Relaxed point defects in SSe3 (C2)

Each is one defect in a periodic cell, named by the atoms that it adds and removes. Nearby atoms may have rearranged, and its site needn't be the most stable one. Unless it was free, the lattice is the bulk crystal's, which may come from another functional.

One interstitial S atom (S25Se72, charge -2), relaxed in r2SCAN+rVV10:
97
Lattice="7.5135 8.6242 -0.0001 7.5135 -8.6242 -0.0001 -0.1018 0 -19.4824" pbc="T T T"
S 3.654 2.984 -19.426
S 7.369 5.199 -19.415
S 3.838 -1.404 -19.324
S 8.065 -3.276 -18.918
S 8.205 -0.078 -18.114
S 11.722 1.851 -18.138
S 11.946 -2.568 -18.002
S 0.696 -0.339 -18.034
S 4.456 1.744 -17.979
S 8.024 3.88 -17.964
S 4.403 -2.788 -17.9
S 8.345 -4.935 -17.736
Se 6.669 -0.529 -16.524
Se 14.131 -0.484 -16.453
Se 6.594 -4.977 -16.388
Se 10.33 -2.597 -16.441
Se 2.918 1.5 -16.378
Se 10.282 1.679 -16.41
Se 6.457 3.861 -16.365
Se 2.834 -2.681 -16.324
Se 11.197 -1.154 -14.765
Se 7.337 0.955 -14.781
Se 7.465 -7.709 -14.702
Se 7.388 -3.499 -14.7
Se 3.798 -1.248 -14.68
Se 3.605 3.089 -14.73
Se 11.217 3.111 -14.744
Se 7.376 5.31 -14.713
Se 11.978 -2.669 -13.09
Se 8.274 -0.507 -13.129
Se 12.053 1.607 -13.082
Se 8.278 3.798 -13.098
Se 8.264 -4.943 -13.03
Se 4.612 -2.754 -13.016
Se 0.788 -0.567 -13.023
Se 4.492 1.712 -12.989
Se 10.238 -2.663 -11.459
Se 6.549 -4.949 -11.373
Se 2.892 -2.703 -11.358
Se 14.088 -0.573 -11.362
Se 6.605 -0.531 -11.411
Se 10.32 1.654 -11.436
Se 6.643 3.83 -11.36
Se 2.83 1.768 -11.297
Se 11.047 -1.194 -9.756
Se 7.439 -7.738 -9.683
Se 7.402 -3.462 -9.718
Se 3.726 -1.193 -9.706
Se 7.509 0.9 -9.725
Se 11.226 3.013 -9.699
Se 3.68 3.354 -9.677
Se 7.614 5.276 -9.73
Se 12.094 -2.565 -8.169
Se 11.905 1.414 -8.061
Se 4.631 1.818 -8.088
Se 8.416 3.78 -8.08
Se 8.102 -4.934 -7.994
Se 4.572 -2.681 -8.044
Se 8.155 -0.601 -7.998
Se 0.846 -0.544 -7.999
Se 6.261 -5.086 -6.494
Se 6.383 -0.338 -6.387
Se 10.193 1.534 -6.405
Se 6.71 3.828 -6.387
Se 2.892 -2.717 -6.322
Se 14.146 -0.568 -6.346
Se 3.082 1.793 -6.312
Se 10.337 -3.139 -6.185
Se 6.871 -3.398 -4.94
Se 11.193 -1.365 -4.808
Se 7.547 -7.715 -4.704
Se 7.392 0.953 -4.686
Se 11.089 2.959 -4.688
Se 7.587 5.28 -4.697
Se 3.668 -1.314 -4.619
Se 4.147 3.058 -4.575
Se 8.934 -4.238 -4.285
Se 12.26 -2.546 -3.075
Se 8.203 -0.695 -3.128
Se 0.953 -0.521 -3.052
Se 11.867 1.404 -3.064
Se 8.316 3.808 -2.961
Se 4.686 1.461 -2.892
Se 4.694 -3.092 -2.744
S 10.655 -2.568 -1.494
S 6.737 -0.661 -1.463
S 14.336 -0.391 -1.459
S 10.235 1.389 -1.533
S 3.013 1.76 -1.417
S 6.687 4.023 -1.417
S 5.882 -4.732 -1.305
S 7.778 -4.09 -1.287
S 3.053 -2.497 -1.306
S 7.308 0.85 -0.145
S 10.738 2.8 -0.128
S 7.516 -7.747 -0.016
S 11.348 -1.332 -0.003

One interstitial S atom (S25Se72, charge -4), loosely relaxed in r2SCAN+rVV10:
97
Lattice="7.5135 8.6242 -0.0001 7.5135 -8.6242 -0.0001 -0.1018 0 -19.4824" pbc="T T T"
S 7.448 -7.709 -19.459
S 11.256 -1.199 -19.454
S 3.736 2.948 -19.465
S 7.364 5.254 -19.467
S 3.813 -1.369 -19.402
S 7.42 1.003 -19.443
S 8.523 -3.868 -18.484
S 0.891 -0.35 -18.145
S 8.129 -0.39 -18.087
S 4.429 -2.701 -17.956
S 11.985 -2.508 -18.049
S 4.479 1.726 -17.998
S 11.759 2.061 -17.956
S 8.143 4.061 -17.985
Se 7.181 -4.823 -16.642
Se 6.597 -0.543 -16.463
Se 6.927 7.834 -16.53
Se 2.822 -2.62 -16.376
Se 10.433 -2.531 -16.426
Se 2.845 1.676 -16.438
Se 10.085 1.722 -16.434
Se 6.615 3.948 -16.347
S 5.921 -6.368 -15.208
Se 7.445 -7.91 -14.77
Se 7.767 -3.348 -14.84
Se 7.381 0.96 -14.765
Se 3.757 3.092 -14.76
Se 3.779 -1.292 -14.673
Se 11.345 -1.104 -14.743
Se 10.637 3.192 -14.675
Se 7.573 5.346 -14.568
Se 8.579 -4.887 -13.176
Se 4.917 -2.841 -13.163
Se 12.209 -2.589 -13.096
Se 8.319 -0.455 -13.084
Se 11.842 1.833 -13.077
Se 4.489 1.596 -13.049
Se 8.136 3.707 -12.91
Se 1.225 -0.967 -12.664
Se 6.884 -4.894 -11.489
Se 3.395 -3.147 -11.402
Se 10.467 -2.648 -11.448
Se 6.583 -0.583 -11.437
Se 14.331 -0.496 -11.379
Se 2.723 1.497 -11.429
Se 6.407 3.872 -11.267
Se 10.258 1.701 -11.22
Se 7.778 -3.445 -9.809
Se 3.748 -1.437 -9.778
Se 11.269 -1.162 -9.747
Se 7.3 0.913 -9.727
Se 3.583 3.026 -9.728
Se 7.417 5.333 -9.658
Se 7.645 -7.818 -9.599
Se 11.418 3.036 -9.591
Se 8.47 -4.897 -8.077
Se 12.071 -2.656 -8.074
Se 4.956 -2.609 -8.103
Se 8.26 -0.509 -8.13
Se 4.414 1.486 -8.104
Se 8.213 3.849 -7.991
Se 0.96 -0.774 -7.901
Se 12.017 1.475 -7.911
Se 6.251 -0.96 -6.687
Se 6.642 -4.86 -6.453
Se 10.303 -2.639 -6.404
Se 14.161 -0.588 -6.355
Se 2.749 1.513 -6.368
Se 6.378 3.672 -6.379
Se 10.216 1.619 -6.316
Se 2.442 -2.792 -6.031
Se 7.422 -3.378 -4.769
Se 3.747 -1.349 -4.755
Se 7.326 0.789 -4.832
Se 3.599 3.089 -4.772
Se 7.438 -7.683 -4.729
Se 11.141 -1.181 -4.722
Se 11.114 3.144 -4.715
Se 7.002 5.19 -4.705
Se 8.28 -4.837 -3.068
Se 8.119 -0.488 -3.05
Se 4.626 1.702 -3.127
Se 8.162 3.901 -3.059
Se 4.608 -2.717 -3.005
Se 11.95 -2.675 -3.01
Se 0.813 -0.498 -3.031
Se 12.005 1.66 -3.03
S 6.697 -4.772 -1.486
S 3.093 1.715 -1.45
S 10.396 1.692 -1.482
S 3.024 -2.451 -1.402
S 10.428 -2.377 -1.373
S 14.29 -0.308 -1.434
S 6.596 -0.089 -1.419
S 6.684 3.945 -1.385
S 7.217 -3.195 -0.286
S 11.02 3.052 -0.045

One interstitial S atom (S25Se72, charge +1, atomic moments summing to 0.7 μB), loosely relaxed in r2SCAN+rVV10:
97
Lattice="7.5135 8.6242 -0.0001 7.5135 -8.6242 -0.0001 -0.1018 0 -19.4824" pbc="T T T"
S 7.476 0.843 -19.473
S 11.161 2.978 -19.48
S 7.395 -3.485 -19.448
S 11.223 -1.352 -19.446
S 4.37 -2.529 -18.055
S 0.597 -0.466 -18.064
S 4.422 1.751 -18.12
S 8.104 -4.774 -18.007
S 11.899 -2.65 -18.004
S 8.242 -0.426 -18.047
S 11.942 1.757 -18.02
S 8.156 3.933 -18.018
Se 2.84 1.515 -16.554
Se 10.259 -2.735 -16.472
Se 14.056 -0.56 -16.473
Se 6.645 -0.537 -16.479
Se 10.35 1.613 -16.45
Se 6.513 -4.816 -16.431
Se 2.834 -2.6 -16.433
Se 6.56 3.738 -16.443
Se 3.557 3.04 -14.873
Se 7.404 -7.71 -14.825
Se 7.393 -3.365 -14.751
Se 3.785 -1.149 -14.787
Se 7.487 0.927 -14.792
Se 11.136 3.137 -14.792
Se 7.376 5.2 -14.758
Se 11.132 -1.368 -14.729
Se 0.942 -0.546 -13.275
Se 4.603 1.677 -13.198
Se 11.779 -2.98 -13.103
Se 4.568 -2.656 -13.109
Se 8.296 -0.529 -13.081
Se 11.977 1.704 -13.104
Se 8.316 3.762 -13.097
Se 8.18 -4.845 -13.039
Se 6.694 7.51 -11.811
Se 2.944 1.612 -11.484
Se 10.141 -2.815 -11.391
Se 2.854 -2.634 -11.445
Se 6.579 -0.459 -11.416
Se 10.291 1.657 -11.414
Se 6.628 3.714 -11.403
Se 6.542 -4.675 -11.331
S 13.814 0.665 -10.639
Se 11.109 -1.312 -9.807
Se 3.753 3.089 -9.782
Se 7.377 -3.111 -9.733
Se 3.703 -1.198 -9.731
Se 7.455 0.992 -9.725
Se 11.14 3.13 -9.732
Se 7.483 5.149 -9.696
Se 8.018 -7.454 -9.385
Se 4.551 -2.679 -8.059
Se 12.022 -2.673 -8.083
Se 12 1.645 -8.066
Se 4.593 1.655 -8.072
Se 8.356 -4.463 -8.026
Se 8.304 -0.467 -8.035
Se 8.317 3.693 -8.002
Se 0.886 -0.653 -7.949
Se 6.657 -4.733 -6.395
Se 2.849 -2.776 -6.388
Se 6.602 -0.491 -6.358
Se 14.134 -0.521 -6.382
Se 2.857 1.696 -6.421
Se 10.38 -2.582 -6.342
Se 10.38 1.633 -6.338
Se 6.598 3.785 -6.343
Se 7.499 -7.664 -4.74
Se 7.45 -3.283 -4.666
Se 3.656 -1.233 -4.742
Se 11.307 -1.149 -4.667
Se 7.469 0.974 -4.684
Se 3.693 3.149 -4.733
Se 11.276 3.124 -4.689
Se 7.501 5.232 -4.677
Se 0.802 -0.503 -3.053
Se 4.511 1.642 -3.072
Se 8.295 -4.784 -3.021
Se 12.111 -2.673 -3.021
Se 4.513 -2.636 -3.025
Se 8.334 -0.502 -3.026
Se 12.158 1.665 -3.03
Se 8.336 3.76 -3.003
S 14.235 -0.417 -1.481
S 10.562 1.706 -1.456
S 2.924 1.75 -1.496
S 6.716 -4.7 -1.434
S 2.92 -2.551 -1.446
S 10.521 -2.535 -1.445
S 6.763 -0.376 -1.431
S 6.724 3.84 -1.446
S 7.479 -7.812 -0.015
S 3.697 -1.287 -0.02
S 3.689 2.995 -0.047
S 7.44 5.119 0

One interstitial S atom (S25Se72, charge -1, atomic moments summing to 0.7 μB), relaxed in r2SCAN+rVV10:
97
Lattice="7.5135 8.6242 -0.0001 7.5135 -8.6242 -0.0001 -0.1018 0 -19.4824" pbc="T T T"
S 3.791 -1.418 -19.373
S 3.637 2.98 -19.419
S 7.412 5.211 -19.404
S 8.042 -3.252 -18.877
S 8.212 -0.056 -18.098
S 11.746 1.803 -18.085
S 11.973 -2.573 -18.005
S 0.682 -0.303 -18.048
S 4.428 1.722 -17.979
S 8.064 3.881 -17.964
S 4.42 -2.754 -17.926
S 8.274 -4.955 -17.759
Se 10.35 -2.622 -16.452
Se 6.679 -0.505 -16.51
Se 14.132 -0.489 -16.458
Se 6.544 -4.961 -16.378
Se 2.841 -2.692 -16.353
Se 2.892 1.505 -16.373
Se 10.279 1.682 -16.378
Se 6.487 3.84 -16.375
Se 11.196 -1.181 -14.763
Se 7.357 0.961 -14.759
Se 7.449 -7.699 -14.715
Se 7.382 -3.486 -14.707
Se 3.78 -1.253 -14.698
Se 3.626 3.068 -14.726
Se 11.205 3.118 -14.718
Se 7.387 5.298 -14.719
Se 12.001 -2.688 -13.091
Se 8.276 -0.519 -13.116
Se 12.056 1.602 -13.075
Se 8.26 3.806 -13.071
Se 8.258 -4.93 -13.038
Se 4.588 -2.741 -13.014
Se 0.796 -0.561 -13.049
Se 4.5 1.662 -13.011
Se 10.264 -2.713 -11.457
Se 6.552 -4.934 -11.371
Se 2.869 -2.68 -11.361
Se 14.107 -0.574 -11.38
Se 6.607 -0.546 -11.407
Se 10.326 1.614 -11.427
Se 6.599 3.823 -11.362
Se 2.801 1.677 -11.338
Se 7.433 -7.731 -9.697
Se 7.419 -3.466 -9.704
Se 11.082 -1.251 -9.749
Se 3.713 -1.176 -9.706
Se 7.489 0.913 -9.731
Se 11.211 3 -9.702
Se 3.625 3.205 -9.693
Se 7.524 5.291 -9.722
Se 4.589 -2.664 -8.065
Se 12.074 -2.658 -8.121
Se 11.908 1.419 -8.057
Se 4.613 1.722 -8.078
Se 8.388 3.801 -8.08
Se 8.087 -4.95 -7.979
Se 8.174 -0.575 -8.005
Se 0.83 -0.532 -7.995
Se 6.218 -5.067 -6.514
Se 6.437 -0.365 -6.365
Se 10.188 1.533 -6.397
Se 6.711 3.795 -6.376
Se 10.443 -2.949 -6.322
Se 2.915 -2.7 -6.335
Se 14.147 -0.535 -6.327
Se 3.056 1.72 -6.299
Se 6.905 -3.424 -4.898
Se 11.198 -1.278 -4.784
Se 7.518 -7.68 -4.69
Se 7.425 0.953 -4.656
Se 11.087 2.957 -4.679
Se 7.582 5.272 -4.699
Se 3.71 -1.319 -4.635
Se 4.129 3.026 -4.599
Se 8.882 -4.344 -4.246
Se 12.266 -2.562 -3.1
Se 8.21 -0.67 -3.073
Se 0.902 -0.508 -3.039
Se 11.845 1.415 -3.026
Se 8.306 3.812 -2.96
Se 4.675 1.484 -2.892
Se 4.733 -3.055 -2.798
S 10.689 -2.583 -1.5
S 14.309 -0.415 -1.462
S 10.228 1.46 -1.475
S 6.01 -4.718 -1.447
S 6.714 -0.581 -1.428
S 2.992 1.772 -1.42
S 6.693 4.053 -1.403
S 7.824 -3.92 -1.331
S 3.064 -2.558 -1.349
S 7.312 0.906 -0.109
S 10.842 2.832 -0.074
S 7.462 -7.736 -0.028
S 11.369 -1.339 -0.009

S in place of one Se atom (S25Se71, charge -2), loosely relaxed in r2SCAN+rVV10:
96
Lattice="7.5135 8.6242 -0.0001 7.5135 -8.6242 -0.0001 -0.1018 0 -19.4824" pbc="T T T"
S 11.159 -1.325 -19.478
S 4.403 1.765 -18.052
S 8.18 -4.7 -18.036
S 4.431 -2.558 -18.039
S 11.933 -2.568 -18.033
S 0.666 -0.404 -18.03
S 8.18 -0.366 -18.041
S 11.948 1.753 -18.036
S 8.183 3.918 -18.045
Se 6.608 -4.822 -16.439
Se 2.86 -2.689 -16.44
Se 10.363 -2.675 -16.433
Se 6.605 -0.489 -16.442
Se 14.118 -0.52 -16.429
Se 2.832 1.649 -16.446
Se 10.371 1.651 -16.434
Se 6.612 3.799 -16.446
Se 7.471 -3.358 -14.76
Se 3.713 -1.224 -14.761
Se 11.229 -1.213 -14.756
Se 7.471 5.254 -14.756
Se 7.47 -7.703 -14.731
Se 7.453 0.966 -14.748
Se 3.697 3.093 -14.747
Se 11.245 3.086 -14.735
Se 8.306 -4.835 -13.073
Se 4.588 -2.694 -13.098
Se 12.082 -2.679 -13.085
Se 0.827 -0.554 -13.077
Se 8.351 -0.513 -13.104
Se 4.515 1.618 -13.056
Se 12.081 1.61 -13.052
Se 8.321 3.788 -13.069
Se 6.645 -4.823 -11.371
Se 2.891 -2.7 -11.404
Se 10.36 -2.706 -11.407
Se 6.636 -0.555 -11.413
Se 2.83 1.661 -11.371
Se 10.375 1.655 -11.373
Se 6.642 3.814 -11.381
Se 14.157 -0.564 -11.331
S 7.532 -7.965 -9.705
Se 7.566 -3.329 -9.721
Se 3.863 -1.245 -9.742
Se 11.237 -1.238 -9.713
Se 7.533 0.841 -9.696
Se 3.764 3.098 -9.695
Se 11.3 3.063 -9.679
Se 7.584 5.308 -9.716
Se 1.026 -0.653 -8.254
Se 8.35 -4.826 -8.06
Se 4.718 -2.674 -8.137
Se 12.198 -2.635 -8.121
Se 8.45 -0.625 -8.091
Se 4.601 1.585 -8.059
Se 12.154 1.531 -8.044
Se 8.357 3.817 -8.043
Se 6.583 -4.828 -6.412
Se 2.758 -2.635 -6.373
Se 6.5 -0.602 -6.361
Se 2.789 1.531 -6.443
Se 10.369 1.572 -6.412
Se 6.576 3.835 -6.413
Se 10.2 -2.668 -6.307
Se 13.875 -0.683 -6.316
Se 7.396 -7.84 -4.801
Se 7.428 0.859 -4.768
Se 3.619 3.062 -4.795
Se 11.197 3.086 -4.771
Se 7.367 5.339 -4.756
Se 7.352 -3.329 -4.742
Se 3.666 -1.235 -4.748
Se 11.101 -1.248 -4.73
Se 8.281 -4.801 -3.076
Se 4.555 -2.698 -3.054
Se 0.78 -0.562 -3.057
Se 4.548 1.667 -3.091
Se 12.113 1.664 -3.077
Se 8.291 3.842 -3.083
Se 12.042 -2.699 -3.047
Se 8.294 -0.544 -3.041
S 6.74 -4.705 -1.456
S 2.973 1.737 -1.486
S 10.534 1.749 -1.475
S 6.742 3.925 -1.471
S 2.978 -2.568 -1.448
S 10.478 -2.561 -1.438
S 6.71 -0.378 -1.439
S 14.233 -0.408 -1.439
S 7.511 -7.794 -0.003
S 7.508 -3.46 -0.003
S 3.742 -1.326 -0.003
S 7.506 0.868 -0.012
S 3.723 2.988 -0.031
S 11.277 2.988 -0.011
S 7.507 5.159 -0.01

S in place of one Se atom (S25Se71, charge -4), loosely relaxed in r2SCAN+rVV10:
96
Lattice="7.5135 8.6242 -0.0001 7.5135 -8.6242 -0.0001 -0.1018 0 -19.4824" pbc="T T T"
S 7.391 -7.676 -19.452
S 11.095 -1.332 -19.465
S 7.386 0.761 -19.422
S 8.21 -4.656 -18.125
S 4.488 -2.539 -18.103
S 8.28 3.983 -18.115
S 11.918 -2.542 -18.014
S 8.103 -0.502 -17.977
S 0.681 -0.276 -17.999
S 4.473 1.738 -18.048
S 11.881 1.714 -18.021
Se 6.628 -4.854 -16.514
Se 6.725 3.741 -16.482
Se 2.982 -2.712 -16.424
Se 10.365 -2.717 -16.401
Se 6.481 -0.615 -16.372
Se 14.176 -0.39 -16.378
Se 10.327 1.693 -16.396
Se 2.993 1.826 -16.369
Se 7.552 5.227 -14.792
Se 7.578 -7.476 -14.731
Se 7.538 -3.595 -14.684
Se 3.852 -1.397 -14.703
Se 11.219 -1.217 -14.749
Se 7.461 0.814 -14.732
Se 4.174 3.098 -14.736
Se 11.275 3.142 -14.72
S 8.712 -4.957 -13.51
Se 0.99 -0.408 -13.165
Se 12.181 -2.654 -13.124
Se 8.3 -0.645 -13.059
Se 4.802 1.542 -13.084
Se 12.063 1.63 -13.058
Se 8.377 3.77 -13.104
Se 4.984 -3.081 -12.753
Se 14.298 -0.507 -11.493
Se 10.481 -2.796 -11.444
Se 2.9 -2.68 -11.403
Se 10.259 1.512 -11.448
Se 3.006 1.702 -11.448
Se 6.628 3.813 -11.424
Se 6.306 -4.578 -11.255
Se 6.628 -0.606 -11.333
Se 7.5 -7.595 -9.807
Se 11.47 -1.332 -9.805
Se 7.537 -3.212 -9.712
Se 3.656 -1.21 -9.738
Se 7.409 0.936 -9.686
Se 3.894 3.001 -9.692
Se 10.939 3 -9.738
Se 7.503 5.223 -9.722
Se 8.654 -0.412 -8.19
Se 8.222 -4.797 -8.098
Se 12.219 -2.731 -8.087
Se 0.819 -0.403 -8.104
Se 11.95 1.63 -8.139
Se 8.28 3.651 -8.07
Se 4.418 -2.621 -7.978
Se 4.688 1.44 -7.988
Se 9.97 1.202 -6.602
Se 10.393 -2.669 -6.454
Se 6.514 -4.799 -6.405
Se 2.571 -2.745 -6.405
Se 14.077 -0.451 -6.429
Se 2.842 1.692 -6.406
Se 6.548 3.708 -6.394
Se 6.159 -0.619 -6.085
Se 7.369 -3.258 -4.795
Se 3.199 -1.202 -4.754
Se 11.188 -1.189 -4.769
Se 7.449 0.795 -4.778
Se 11.04 2.865 -4.827
Se 7.377 5.235 -4.764
Se 7.386 -7.661 -4.71
Se 3.729 3.103 -4.742
Se 8.314 -4.753 -3.14
Se 12.089 -2.636 -3.055
Se 4.361 -2.537 -3.146
Se 4.542 1.588 -3.066
Se 11.917 1.586 -3.084
Se 8.357 3.821 -3.108
Se 8.317 -0.572 -3.018
Se 0.659 -0.54 -2.999
S 6.736 -4.672 -1.554
S 10.504 -2.585 -1.455
S 6.788 3.873 -1.486
S 2.922 -2.554 -1.44
S 6.712 -0.415 -1.435
S 14.138 -0.287 -1.36
S 2.996 1.799 -1.45
S 10.391 1.774 -1.416
S 7.504 -3.448 -0.085
S 7.482 5.166 -0.05
S 3.727 -1.299 -0.015
S 3.834 3.01 -0.017
S 11.294 2.973 -0.004

S in place of one Se atom (S25Se71, charge -6), relaxed in r2SCAN+rVV10:
96
Lattice="7.5135 8.6242 -0.0001 7.5135 -8.6242 -0.0001 -0.1018 0 -19.4824" pbc="T T T"
S 7.466 -7.597 -19.45
S 7.427 0.762 -19.438
S 4.468 -2.561 -18.099
S 11.991 -2.372 -18.052
S 4.592 1.849 -18.119
S 11.909 1.752 -18.051
S 8.22 3.946 -18.071
S 8.17 -4.577 -18.005
S 8.078 -0.483 -17.966
S 0.789 -0.227 -18.042
Se 6.619 -4.757 -16.382
Se 2.958 -2.721 -16.425
Se 10.578 -2.573 -16.351
Se 6.392 -0.587 -16.377
Se 10.368 1.637 -16.403
Se 3.073 1.716 -16.399
Se 6.681 3.847 -16.411
Se 14.386 -0.233 -16.312
Se 7.96 -7.451 -14.689
Se 3.847 -1.368 -14.722
Se 11.569 -1.046 -14.714
Se 7.396 0.825 -14.732
Se 4.111 2.896 -14.655
Se 11.325 3.001 -14.676
Se 7.678 5.202 -14.72
Se 7.534 -3.313 -14.615
S 8.825 -4.54 -13.454
Se 1.221 -0.487 -13.172
Se 8.569 -0.528 -13.243
Se 12.358 1.531 -13.186
Se 12.324 -2.635 -13.149
Se 8.478 3.573 -13.107
Se 4.895 1.287 -13.028
Se 5.054 -3.125 -12.712
Se 10.527 -2.722 -11.532
Se 14.367 -0.495 -11.54
Se 9.82 1.285 -11.458
Se 6.657 3.668 -11.469
Se 2.787 -2.765 -11.4
Se 3.047 1.592 -11.416
Se 6.292 -4.569 -11.247
Se 6.404 -0.739 -11.115
Se 11.479 -1.272 -9.861
Se 10.754 2.877 -9.884
Se 7.5 -7.631 -9.821
Se 7.426 5.161 -9.79
Se 7.451 -3.095 -9.688
Se 3.414 -1.295 -9.71
Se 7.419 0.786 -9.72
Se 3.935 2.959 -9.724
Se 11.815 1.623 -8.197
Se 8.225 -4.758 -8.132
Se 12.225 -2.694 -8.147
Se 0.761 -0.491 -8.109
Se 8.651 -0.531 -8.143
Se 8.265 3.635 -8.127
Se 4.242 -2.688 -7.966
Se 4.68 1.408 -8.002
Se 9.947 1.174 -6.653
Se 10.4 -2.679 -6.47
Se 6.553 -4.813 -6.424
Se 2.417 -2.811 -6.363
Se 14.028 -0.434 -6.414
Se 2.842 1.69 -6.439
Se 6.509 3.674 -6.421
Se 6.044 -0.778 -6.039
Se 11.018 2.915 -4.85
Se 7.362 -3.28 -4.791
Se 11.161 -1.196 -4.774
Se 7.376 0.697 -4.811
Se 3.675 3.124 -4.766
Se 7.262 5.218 -4.769
Se 7.382 -7.657 -4.701
Se 3.032 -1.209 -4.747
Se 4.338 -2.461 -3.194
Se 8.298 -4.756 -3.078
Se 4.548 1.627 -3.094
Se 11.905 1.633 -3.109
Se 8.283 3.807 -3.126
Se 12.039 -2.624 -3.035
Se 0.595 -0.551 -2.97
Se 8.295 -0.592 -3.046
S 6.722 -4.606 -1.49
S 2.932 -2.544 -1.457
S 3.02 1.79 -1.462
S 6.755 3.9 -1.461
S 10.453 -2.531 -1.427
S 6.702 -0.396 -1.436
S 10.373 1.824 -1.437
S 14.113 -0.187 -1.304
S 7.505 -3.391 -0.017
S 3.749 -1.308 -0.022
S 11.146 -1.226 -0.009
S 11.259 3.007 -0.006
S 3.787 3.054 -0.034
S 7.519 5.166 -0.032

S in place of one Se atom (S25Se71, charge -1, atomic moments summing to 0.6 μB), loosely relaxed in r2SCAN+rVV10:
96
Lattice="7.5135 8.6242 -0.0001 7.5135 -8.6242 -0.0001 -0.1018 0 -19.4824" pbc="T T T"
S 8.173 -4.717 -18.029
S 4.429 -2.573 -18.033
S 11.93 -2.577 -18.029
S 0.668 -0.419 -18.029
S 8.182 -0.385 -18.035
S 11.946 1.742 -18.023
S 4.402 1.752 -18.037
S 8.18 3.903 -18.031
Se 6.602 -4.823 -16.43
Se 2.85 -2.688 -16.44
Se 10.346 -2.672 -16.44
Se 6.598 -0.506 -16.449
Se 14.11 -0.532 -16.437
Se 2.828 1.64 -16.439
Se 10.367 1.643 -16.428
Se 6.601 3.797 -16.441
Se 7.448 -3.347 -14.751
Se 3.709 -1.221 -14.764
Se 11.213 -1.213 -14.759
Se 7.446 0.953 -14.762
Se 3.688 3.098 -14.755
Se 7.459 5.262 -14.757
Se 7.461 -7.725 -14.735
Se 11.238 3.083 -14.736
Se 8.298 -4.828 -13.083
Se 4.564 -2.683 -13.099
Se 12.063 -2.68 -13.094
Se 0.82 -0.575 -13.1
Se 8.318 -0.521 -13.112
Se 4.53 1.609 -13.09
Se 12.08 1.6 -13.071
Se 8.318 3.783 -13.092
Se 6.607 -4.826 -11.398
Se 2.852 -2.681 -11.395
Se 10.331 -2.68 -11.403
Se 6.594 -0.534 -11.402
Se 2.83 1.614 -11.399
Se 10.353 1.615 -11.395
Se 6.606 3.772 -11.414
Se 14.105 -0.57 -11.334
S 7.47 -7.916 -9.746
Se 7.472 -3.344 -9.737
Se 3.762 -1.221 -9.747
Se 11.197 -1.223 -9.734
Se 7.472 0.92 -9.739
Se 3.719 3.081 -9.744
Se 11.23 3.074 -9.727
Se 7.472 5.245 -9.737
Se 0.849 -0.575 -8.182
Se 8.327 -4.834 -8.084
Se 4.608 -2.68 -8.085
Se 12.089 -2.682 -8.089
Se 8.349 -0.539 -8.091
Se 4.585 1.609 -8.087
Se 12.112 1.597 -8.082
Se 8.327 3.769 -8.065
Se 6.625 -4.835 -6.402
Se 2.851 -2.677 -6.388
Se 10.349 -2.682 -6.379
Se 14.085 -0.583 -6.363
Se 6.599 -0.529 -6.367
Se 2.836 1.586 -6.414
Se 10.393 1.596 -6.391
Se 6.605 3.783 -6.388
Se 3.681 3.071 -4.754
Se 7.466 -7.742 -4.747
Se 7.472 -3.35 -4.738
Se 3.709 -1.215 -4.732
Se 11.2 -1.225 -4.72
Se 7.479 0.937 -4.724
Se 11.239 3.084 -4.733
Se 7.462 5.268 -4.73
Se 8.321 -4.823 -3.055
Se 4.582 -2.673 -3.051
Se 4.561 1.638 -3.061
Se 12.074 -2.691 -3.048
Se 0.823 -0.544 -3.045
Se 8.332 -0.521 -3.039
Se 12.106 1.632 -3.05
Se 8.325 3.798 -3.047
S 6.753 -4.711 -1.455
S 3.003 -2.578 -1.455
S 14.262 -0.429 -1.451
S 2.979 1.732 -1.467
S 10.527 1.74 -1.455
S 6.748 3.91 -1.455
S 10.501 -2.572 -1.449
S 6.746 -0.396 -1.45
S 7.514 -7.807 -0.003
S 7.516 -3.468 0.001
S 3.759 -1.332 -0.001
S 11.274 -1.331 -0.001
S 7.514 0.853 -0.006
S 3.734 2.983 -0.015
S 11.285 2.982 0.001
S 7.517 5.148 0
